Relaxed structures: P63/mmc Mg(0001) on C2/m CuNbO3(021)

9 cells of Mg(0001) on 1 of CuNbO3(021), with [2-1-10] along [1-12]; the film is strained by +0.9% and −3.7% in the plane and +0.7% along its normal. The learned potential PET-MAD placed the film on the substrate, for up to three pairs of terminations. DFT then relaxed up to 6 Å on each side of the interface, with the rest of the substrate held and the rest of the film rigid, and the same atoms of each slab alone.

The interface (Cu28Mg45Nb28O84), relaxed in r2SCAN+rVV10:
185
Lattice="9.0895 0 0 -4.417 8.2236 0 0 0 50.4" pbc="T T F"
O -1.269 3.299 7.011
O 4.749 2.511 7.274
O 2.204 0.857 7.617
Cu 8.178 1.591 7.7
Cu 5.404 0.882 7.889
O -2.238 6.21 8.056
O 4.288 8.059 8.248
Nb -1.407 4.525 8.339
O 3.634 5.245 8.46
O 1.595 7.497 8.539
Nb 4.434 3.556 8.696
Nb -2.872 7.988 8.759
O 0.232 4.67 9.101
Nb 3.035 6.884 9.429
O 6.231 3.745 9.457
Cu 0.566 2.957 9.638
O 3.445 2.561 9.834
Cu 6.821 2.005 9.94
O -1.31 7.978 10.147
O 1.011 1.261 10.207
O 4.927 7.025 10.536
O 7.333 0.363 10.643
O 2.406 5.823 11
Cu -0.698 6.459 11.039
Nb 3.016 1.336 11.349
Cu 5.609 5.618 11.469
Nb -0.176 0.466 11.776
O -0.08 4.903 11.867
O 2.255 3.08 12.044
O 4.619 1.316 12.186
O 6.198 4.105 12.264
O -0.6 2.197 12.403
O 1.749 0.437 12.518
Nb 1.827 4.814 12.511
Cu 0.687 7.962 12.921
Nb -1.312 3.885 13.095
O 3.932 7.612 13.203
Cu -1.975 7.111 13.285
O 3.426 4.923 13.716
O 1.369 6.482 13.757
O 0.699 4.045 14.15
O -1.359 5.605 14.192
Cu 4.043 3.417 14.623
O 7.224 2.916 14.705
Nb 3.38 6.643 14.813
Cu 1.381 2.566 14.987
O 4.736 1.867 15.39
Nb 0.241 5.715 15.397
O 7.084 0.107 15.505
O 4.928 6.494 15.71
O 1.931 1.037 15.767
O -0.225 7.423 15.972
Nb 6.618 1.816 16.081
O 2.123 5.664 16.087
Cu 5.478 4.965 16.49
Nb 3.479 0.888 16.665
O -0.365 4.615 16.772
Cu 2.816 4.114 16.854
O -0.872 1.926 17.285
O 6.16 3.485 17.327
O 5.49 1.048 17.72
O 3.433 2.607 17.761
Cu 8.834 0.42 18.192
O -1.49 8.142 18.275
Nb -0.918 3.646 18.382
Cu 1.755 7.792 18.556
Nb 5.032 2.717 18.966
O 5.11 7.093 18.959
O -1.631 5.334 19.074
O 0.63 3.496 19.279
O 2.306 6.263 19.337
O 4.567 4.426 19.541
Nb -2.097 7.043 19.65
O 6.915 2.666 19.656
Cu 1.18 1.968 20.059
Nb 3.854 6.114 20.234
O 4.426 1.618 20.341
Cu 7.608 1.117 20.424
O 1.862 0.488 20.896
O -0.497 7.152 20.855
O -3.224 6.275 21.289
O 3.807 7.834 21.33
O 3.301 5.145 21.844
Cu 0.12 5.646 21.761
Nb 3.873 0.649 21.951
Cu -2.543 4.795 22.126
O 0.812 4.096 22.529
Nb -3.682 7.944 22.535
O 3.161 2.337 22.644
O 5.421 0.499 22.849
O 7.098 3.266 22.906
O 0.269 1.429 23.111
Nb 2.695 4.045 23.219
O -1.8 7.893 23.226
Cu 1.555 7.194 23.629
Nb -0.444 3.117 23.803
O 4.801 6.844 23.91
Cu -1.107 6.343 23.993
O 4.295 4.155 24.424
O 2.237 5.714 24.465
O 1.567 3.277 24.858
O -0.491 4.837 24.9
Cu 4.911 2.649 25.331
O -0.997 2.148 25.413
Nb 4.248 5.875 25.52
Cu 2.249 1.798 25.695
O 5.604 1.099 26.098
Nb 1.077 5.049 26.068
O 3.494 7.57 26.183
O 5.856 5.714 26.275
O 2.729 0.235 26.436
Nb 7.472 1.035 26.751
O 2.938 4.962 26.825
O 0.513 6.678 26.855
Cu 6.389 4.273 27.248
Nb 4.264 0.207 27.351
Cu 3.716 3.454 27.504
O 0.41 3.924 27.456
O -0.005 1.103 27.935
O 7.058 2.733 28.065
O 4.419 2.036 28.409
O 6.416 0.219 28.594
Nb 0.048 2.778 28.92
O -2.293 5.56 28.928
O -0.743 7.973 29.179
Cu -4.085 8.008 29.308
Nb 5.932 1.89 29.583
O 1.766 2.522 29.559
Cu 2.792 7.019 29.569
Nb -0.89 6.288 30.088
O 0.008 4.493 30.177
Nb 5.467 5.71 30.323
O 7.826 2.193 30.411
Cu 2.324 0.715 30.451
O 5.483 3.577 30.611
O 3.316 5.507 30.576
Mg 1.998 4.132 30.661
O 5.627 1.043 31.366
Mg -1.641 3.857 31.444
Cu -3.839 8.066 31.737
O -0.306 6.459 31.989
Mg 7.587 1.104 32.1
Mg 4.668 2.671 32.282
O 5.328 6.054 32.281
Mg 3.405 6.083 32.575
Mg 0.74 7.913 32.755
Mg 1.603 1.954 32.897
Mg -2.057 6.712 32.959
Mg 0.537 4.965 33.179
Mg 6.886 3.453 34.608
Mg 8.324 0.591 35.059
Mg 3.676 3.452 35.195
Mg 2.221 6.216 35.405
Mg 2.258 0.589 35.455
Mg 5.286 0.817 35.477
Mg 5.275 6.078 35.463
Mg 0.696 3.316 35.595
Mg -0.764 6.142 35.593
Mg -0.802 2.434 37.988
Mg 2.228 2.434 37.988
Mg 5.258 2.434 37.988
Mg -2.274 5.175 37.988
Mg 0.756 5.175 37.988
Mg 3.786 5.175 37.988
Mg -3.746 7.916 37.988
Mg -0.716 7.916 37.988
Mg 2.313 7.916 37.988
Mg 2.177 0.66 40.599
Mg 5.207 0.66 40.599
Mg 8.237 0.66 40.599
Mg 0.705 3.402 40.599
Mg 3.735 3.402 40.599
Mg 6.765 3.402 40.599
Mg -0.767 6.143 40.599
Mg 2.262 6.143 40.599
Mg 5.292 6.143 40.599
Mg -0.798 2.433 43.231
Mg 2.232 2.433 43.231
Mg 5.261 2.433 43.231
Mg -2.27 5.174 43.231
Mg 0.759 5.174 43.231
Mg 3.789 5.174 43.231
Mg -3.743 7.915 43.231
Mg -0.713 7.915 43.231
Mg 2.317 7.915 43.231

The strained slab of P63/mmc Mg(0001) alone (Mg45), relaxed in r2SCAN+rVV10:
45
Lattice="9.0895 0 0 -4.417 8.2236 0 0 0 24" pbc="T T F"
Mg 0.414 0.328 6.764
Mg 3.442 0.33 6.76
Mg 6.473 0.328 6.766
Mg -1.059 3.071 6.76
Mg 1.971 3.072 6.759
Mg 5.001 3.068 6.765
Mg -2.532 5.81 6.763
Mg 0.497 5.813 6.761
Mg 3.529 5.811 6.759
Mg 1.899 1.318 9.392
Mg 4.93 1.314 9.397
Mg 7.959 1.318 9.392
Mg 0.428 4.058 9.393
Mg 3.46 4.059 9.393
Mg 6.489 4.059 9.396
Mg -1.043 6.8 9.392
Mg 1.987 6.797 9.395
Mg 5.017 6.801 9.395
Mg 0.408 0.334 11.998
Mg 3.438 0.334 11.998
Mg 6.468 0.334 11.998
Mg -1.064 3.075 11.998
Mg 1.966 3.075 11.998
Mg 4.995 3.075 11.998
Mg -2.537 5.816 11.998
Mg 0.493 5.816 11.998
Mg 3.523 5.816 11.998
Mg 1.915 1.302 14.609
Mg 4.944 1.302 14.609
Mg 7.974 1.302 14.609
Mg 0.442 4.043 14.609
Mg 3.472 4.043 14.609
Mg 6.502 4.043 14.609
Mg -1.03 6.784 14.609
Mg 2 6.784 14.609
Mg 5.029 6.784 14.609
Mg 0.411 0.333 17.241
Mg 3.441 0.333 17.241
Mg 6.471 0.333 17.241
Mg -1.061 3.074 17.241
Mg 1.969 3.074 17.241
Mg 4.999 3.074 17.241
Mg -2.533 5.815 17.241
Mg 0.497 5.815 17.241
Mg 3.526 5.815 17.241
